Relaxed surfaces of NiVO3 (P-1)

Miller indices refer to the conventional cell with roughly a = 5.4 Å, b = 5.4 Å, c = 5.4 Å, alpha = 55.0°, beta = 55.0°, gamma = 55.0°. A slab's termination, or an adsorbate's site, needn't be the most stable one. Unless it was free, the lattice is the bulk crystal's, which may come from another functional.

A (111) slab (12 Ni, 36 O and 12 V atoms), relaxed in r2SCAN:
60
Lattice="4.9982 0 0 -0.1245 8.4506 0 0 0 27.8447" pbc="T T F"
Ni 2.247 4.167 7.78
Ni 4.684 8.392 7.78
O 3.792 1.413 8.27
O 1.348 2.632 8.285
O 4.012 4.164 8.272
O 1.231 5.639 8.27
O 3.785 6.857 8.285
O 1.451 8.39 8.272
V 4.743 2.688 9.13
V 2.182 6.914 9.13
V 2.203 1.339 9.524
V 4.64 5.564 9.524
O 0.533 1.401 10.432
O 0.363 4.021 10.45
O 2.97 5.627 10.432
O 2.8 8.247 10.45
O 3.098 2.596 10.456
O 0.536 6.821 10.456
Ni 2.135 4.098 11.407
Ni 4.571 8.324 11.407
Ni 4.651 2.693 11.863
Ni 2.09 6.918 11.863
O 3.824 1.165 12.827
O 1.426 2.79 12.821
O 3.668 4.174 12.825
O 1.262 5.39 12.827
O 3.863 7.015 12.821
O 1.106 8.4 12.825
V 2.161 1.22 13.654
V 4.598 5.445 13.654
V 1.999 4.108 14.19
V 4.436 8.333 14.19
O 0.492 1.153 15.02
O 2.734 2.537 15.024
O 0.336 4.163 15.017
O 2.929 5.378 15.02
O 0.172 6.763 15.024
O 2.773 8.388 15.017
Ni 4.507 2.635 15.982
Ni 1.946 6.86 15.982
Ni 2.026 1.229 16.438
Ni 4.463 5.454 16.438
O 3.797 1.306 17.395
O 1.062 2.731 17.389
O 3.627 3.926 17.413
O 1.236 5.531 17.395
O 3.499 6.957 17.389
O 1.066 8.151 17.413
V 1.957 3.988 18.321
V 4.394 8.214 18.321
V 4.416 2.639 18.714
V 1.854 6.864 18.714
O 0.148 1.163 19.572
O 2.812 2.695 19.559
O 0.368 3.914 19.574
O 2.585 5.388 19.572
O 0.251 6.921 19.559
O 2.805 8.139 19.574
Ni 1.914 1.16 20.064
Ni 4.35 5.385 20.064
